Relaxed surfaces of MoAlTaO6 (P21/c)

Miller indices refer to the conventional cell with roughly a = 5.8 Å, b = 13.9 Å, c = 5.5 Å, beta = 121.9°. A slab's termination, or an adsorbate's site, needn't be the most stable one. Unless it was free, the lattice is the bulk crystal's, which may come from another functional.

A (010) slab (8 Al, 8 Mo, 48 O and 8 Ta atoms), relaxed in r2SCAN+rVV10:
72
Lattice="5.4588 0 0 0.715 9.903 0 0 0 28.5249" pbc="T T F"
O 4.973 0.225 7.442
O 1.11 2.821 7.439
O 2.601 5.177 7.442
O 4.197 7.773 7.439
Ta 0.61 1.343 8.418
Ta 3.697 6.294 8.418
Al 2.364 3.677 8.454
Al 5.451 8.629 8.454
O 2.493 1.844 9.181
O 4.021 4.373 9.229
O 5.58 6.795 9.181
O 1.649 9.324 9.229
O 1.334 4.3 9.796
O 4.421 9.251 9.796
O 5.067 1.983 9.874
O 2.695 6.934 9.874
Mo 3.32 1.071 10.778
Mo 5.125 3.921 10.757
Mo 0.948 6.022 10.778
Mo 2.753 8.873 10.757
O 3.408 3.01 11.651
O 1.036 7.961 11.651
O 1.705 0.678 11.764
O 4.792 5.63 11.764
O 4.594 0.551 12.211
O 2.222 5.502 12.211
O 0.638 3.059 12.284
O 3.725 8.011 12.284
Ta 2.355 3.699 13.096
Ta 5.442 8.651 13.096
Al 0.583 1.356 13.155
Al 3.67 6.308 13.155
O 3.789 4.609 14.01
O 1.417 9.561 14.01
O 2.135 2.04 14.062
O 5.222 6.991 14.062
O 4.864 2.04 14.463
O 1.06 4.609 14.515
O 2.493 6.991 14.463
O 4.146 9.561 14.515
Al 3.313 1.356 15.37
Ta 5.084 3.699 15.429
Al 0.941 6.308 15.37
Ta 2.712 8.651 15.429
O 3.367 3.059 16.241
O 0.995 8.011 16.241
O 1.864 0.551 16.314
O 4.951 5.502 16.314
O 4.435 0.678 16.761
O 2.063 5.63 16.761
O 0.678 3.01 16.874
O 3.765 7.961 16.874
Mo 0.59 1.071 17.747
Mo 3.677 6.022 17.747
Mo 2.395 3.921 17.768
Mo 5.482 8.873 17.768
O 2.337 1.983 18.651
O 4.063 4.3 18.728
O 5.424 6.934 18.651
O 1.691 9.251 18.728
O 5.223 1.844 19.344
O 1.291 4.373 19.296
O 2.851 6.795 19.344
O 4.378 9.324 19.296
Ta 3.34 1.343 20.107
Al 5.094 3.677 20.071
Ta 0.968 6.294 20.107
Al 2.722 8.629 20.071
O 2.244 0.225 21.083
O 3.84 2.821 21.085
O 5.33 5.177 21.083
O 1.468 7.773 21.085
